Relaxed structures from a DFT study of interstitial O in a stack of amorphous HfO2 between TiN(001) electrodes with 5.2 more O per nm²

They can include metastable forms and reference structures, such as a clean host or a free molecule. Learned potentials proposed many of the starting structures, and made any amorphous part.

A periodic cell (Hf53N65O119Ti65), relaxed in r2SCAN:
302
Lattice="10.79 0 0 0 10.79 0 0.7237 -0.3621 28.615" pbc="T T T"
Ti 10.094 3.131 0.027
Ti 2.495 8.173 0.041
Ti 4.351 10.676 0
N 3.901 1.914 0.094
N 5.549 4.402 0.146
N 9.684 5.212 0.055
N 3.008 6.075 0.073
N 7.211 6.884 0.099
N 0.52 7.719 0.133
N 4.769 8.577 0.132
N 8.866 9.374 0.093
N 6.351 0.26 0.179
N 10.469 1.088 0.2
N 7.993 2.728 0.202
N 1.363 3.548 0.162
N 1.785 1.489 2.149
N 3.456 3.985 2.141
N 2.606 8.151 2.135
N 4.268 10.628 2.146
Ti 6.404 0.28 2.207
N 8.427 0.659 2.186
Ti 10.455 1.044 2.213
Ti 3.915 1.904 2.188
N 5.944 2.32 2.179
Ti 7.976 2.72 2.205
N 10.083 3.153 2.172
Ti 1.389 3.56 2.215
Ti 5.536 4.375 2.194
N 7.609 4.816 2.164
Ti 9.677 5.241 2.218
N 0.954 5.646 2.157
Ti 3.017 6.075 2.183
N 5.117 6.485 2.154
Ti 7.218 6.893 2.206
N 9.255 7.305 2.163
Ti 0.501 7.749 2.192
Ti 4.714 8.571 2.17
N 6.788 8.97 2.164
Ti 8.876 9.39 2.192
N 0.117 9.799 2.224
Ti 2.132 10.204 2.155
Ti 1.791 1.485 4.228
N 6.354 0.254 4.318
Ti 8.438 0.656 4.337
N 10.504 1.081 4.338
N 3.862 1.906 4.311
Ti 5.931 2.323 4.318
N 8.015 2.737 4.312
Ti 10.102 3.14 4.294
N 1.375 3.569 4.313
Ti 3.444 3.962 4.271
N 5.527 4.393 4.285
Ti 7.61 4.823 4.3
N 9.675 5.235 4.293
Ti 0.951 5.643 4.285
N 3.033 6.058 4.278
Ti 5.114 6.472 4.296
N 7.186 6.894 4.281
Ti 9.249 7.326 4.326
N 0.539 7.73 4.314
Ti 2.628 8.159 4.266
N 4.692 8.556 4.293
Ti 6.755 8.965 4.306
N 8.842 9.387 4.311
N 2.194 10.217 4.338
Ti 4.26 10.633 4.265
Ti 0.131 9.823 4.36
O 1.781 1.536 6.31
Ti 6.344 0.258 6.434
Ti 10.433 1.093 6.444
Ti 8.008 2.736 6.403
N 10.102 3.155 6.436
Ti 1.382 3.636 6.396
N 3.452 3.964 6.413
Ti 5.526 4.365 6.363
N 7.602 4.82 6.434
Ti 9.68 5.209 6.378
N 0.955 5.635 6.44
Ti 3.023 6.033 6.367
N 5.113 6.471 6.41
Ti 7.191 6.896 6.361
Ti 0.539 7.705 6.426
N 2.629 8.11 6.409
Ti 4.679 8.6 6.404
Ti 8.802 9.402 6.415
N 4.296 10.629 6.368
N 8.431 0.675 6.487
Ti 3.945 1.915 6.468
N 5.948 2.321 6.453
N 9.248 7.315 6.459
N 6.747 8.969 6.47
N 10.891 9.815 6.477
Ti 2.248 10.187 6.559
N 2.561 0.11 8.446
N 3.03 5.968 8.421
N 7.178 6.883 8.438
N 10.583 1.121 8.527
N 3.958 2.031 8.485
N 8.03 2.769 8.475
N 1.4 3.592 8.522
N 5.575 4.389 8.464
N 9.647 5.252 8.455
Ti 5.167 6.408 8.513
N 0.484 7.679 8.53
N 4.641 8.548 8.509
N 8.757 9.377 8.546
N 1.939 9.718 8.475
N 6.37 0.277 8.572
Ti 9.2 7.313 8.641
Ti 7.641 4.853 8.673
Ti 0.931 5.614 8.719
Ti 2.749 7.953 8.655
Ti 10.76 9.787 8.691
Ti 8.395 0.694 8.828
Ti 6.023 2.406 8.768
Ti 10.017 3.193 8.838
Ti 6.7 8.908 8.761
Ti 3.502 3.997 8.86
Ti 1.649 1.712 9.105
Ti 4.424 0.091 9.152
O 5.072 6.115 10.349
O 5.878 2.497 10.538
O 0.679 5.772 10.496
O 2.684 7.887 10.531
O 11.05 9.815 10.547
O 8.628 0.85 10.563
O 9.963 3.437 10.558
O 7.655 4.931 10.565
O 9.328 7.38 10.564
O 6.413 8.551 10.585
O 3.722 3.792 10.653
O 4.169 0.398 10.844
O 1.735 1.528 10.914
Hf 0.665 7.835 11.26
Hf 5.807 4.388 11.358
Hf 9.629 5.25 11.588
Hf 4.415 7.546 11.641
Hf 7.949 8.464 11.938
Hf 3.653 2.052 12.094
Hf 0.878 0.146 12.206
O 7.319 10.419 12.401
Hf 8.363 1.382 12.483
O 7.239 2.989 12.607
O 5.549 6.109 12.728
O 10.902 6.587 12.699
O 9.745 8.974 12.701
O 1.606 9.087 12.665
O 8.319 6.519 12.83
O 3.013 6.777 12.9
O 4.521 9.008 12.982
O 10.337 1.377 13.051
O 2.339 3.474 13.088
O 4.801 3.662 13.056
O 9.981 4.174 13.172
O 2.452 0.846 13.259
O 4.906 1.172 13.648
O 6.991 8.317 13.75
Hf 3.327 5.138 13.991
Hf 6.071 10.141 14.039
Hf 9.761 7.484 14.146
Hf 0.616 3.283 14.166
Hf 2.821 8.6 14.274
Hf 6.659 6.329 14.438
O 7.462 1.111 14.476
Hf 6.238 2.828 14.475
O 7.39 4.49 14.75
O 1.555 4.941 15.025
O 0.799 7.799 14.996
Hf 3.284 0.94 15.252
O 4.919 5.218 15.25
O 4.365 9.845 15.268
O 1.86 10.103 15.286
O 3.19 6.986 15.509
O 9.248 8.912 15.511
O 1.678 2.115 15.629
O 8.565 6.5 15.561
O 10.121 3.33 15.849
O 10.078 0.677 15.887
O 4.726 2.412 15.92
O 6.82 9.944 16.016
O 6.18 7.327 16.198
Hf 10.982 9.575 16.322
Hf 8.682 4.551 16.411
Hf 8.181 0.737 16.542
O 7.35 2.719 16.461
Hf 1.352 6.483 16.575
Hf 4.563 6.381 17.098
Hf 7.888 8.22 17.059
O 3.531 0.413 17.233
Hf 11.127 2.024 17.189
O 10.47 5.522 17.21
Hf 5.075 9.809 17.324
O 0.608 8.047 17.56
Hf 5.657 2.737 17.725
O 4.011 8.23 17.71
O 8.978 9.892 17.766
O 0.763 0.085 17.876
O 6.442 0.778 17.934
O 5.758 4.747 17.872
O 2.728 5.789 17.894
O 9.317 1.677 18.151
O 8.171 6.674 18.294
O 8.384 4.311 18.373
O 6.503 8.853 18.506
O 1.743 2.237 18.629
Hf 2.633 0.418 19.067
Hf 9.938 5.908 19.13
O 4.504 2.017 19.256
O 10.664 3.923 19.427
O 4.919 6.466 19.384
Hf 10.069 10.477 19.433
O 4.543 10.226 19.459
Hf 6.856 5.467 19.615
O 6.788 2.832 19.684
Hf 8.862 2.846 19.874
O 9.673 8.348 19.878
Hf 6.269 0.645 20.018
Hf 2.919 6.094 20.02
O 0.921 6.525 20.004
O 1.31 9.894 19.986
O 2.947 4.096 20.176
O 8.303 0.651 20.35
Hf 5.247 8.349 20.26
O 10.581 1.502 20.477
Hf 1.256 2.966 20.6
O 8.67 5.065 20.646
O 7.139 7.28 20.599
O 3.056 8.004 20.783
O 2.638 1.359 20.878
Hf 4.47 3.026 21.043
Hf 0.78 8.307 21.079
O 5.66 4.657 21.335
O 6.414 9.742 21.29
Hf 8.486 8.461 21.631
O 10.155 9.885 21.569
O 5.503 1.409 21.776
O 8.905 2.873 21.976
O 0.599 4.299 22.04
O 2.988 5.904 22.143
O 9.88 7.125 22.135
O 5.215 7.414 22.156
Hf 9.575 0.954 22.36
O 3.842 9.988 22.389
O 3.09 2.978 22.616
Hf 9.44 4.992 22.663
Hf 2.722 0.817 22.871
O 0.702 1.402 22.994
O 1.401 8.355 23.018
O 8.166 10.29 22.955
Hf 3.469 7.857 23.063
Hf 5.767 -0.206 23.194
Hf 5.865 5.612 23.168
O 7.731 5.982 23.204
Hf 2.017 4.728 23.471
O 6.406 3.747 24.213
O 10.906 5.729 24.182
O 4.222 1.11 24.252
O 6.827 1.089 24.394
O 9.297 3.882 24.407
O 3.954 4.541 24.4
O 6.61 9.155 24.431
O 9.442 1.182 24.52
O 1.851 -0.065 24.553
O 2.42 6.627 24.61
O 4.965 6.814 24.567
O 9.665 8.826 24.59
O 4.086 9.117 24.646
O 1.226 3.342 24.842
Hf 11.229 7.708 24.76
Hf 4.849 2.827 25.079
Hf 8.317 10.164 25.103
Hf 11.403 1.444 25.211
Hf 7.91 2.615 25.212
Hf 10.501 4.603 25.942
Hf 5.603 8.27 25.945
Hf 3.684 5.795 26.064
Hf 2.979 9.947 26.077
O 1.244 8.841 26.344
O 6.225 2.524 26.53
O 10.178 6.667 26.547
O 10.239 -0.193 26.709
O 2.266 1.045 26.721
O 8.08 1.002 26.729
O 4.029 3.781 26.739
O 8.482 4.203 26.71
O 1.697 5.251 26.73
O 7.527 8.816 26.711
O 10.641 2.667 26.786
O 5.705 6.249 26.774
O 3.604 7.824 26.782
O 4.97 10.155 26.765
Ti 11.368 9.556 28.016
Ti 9.141 0.397 28.198
Ti 6.737 1.909 28.198
Ti 10.015 6.885 28.35
Ti 8.297 4.432 28.495
Ti 7.546 8.616 28.533
Ti 2.462 1.145 28.577
Ti 4.191 3.576 28.575
Ti 1.684 5.243 28.563
Ti 5.895 6.118 28.569
N 2.831 9.854 28.605
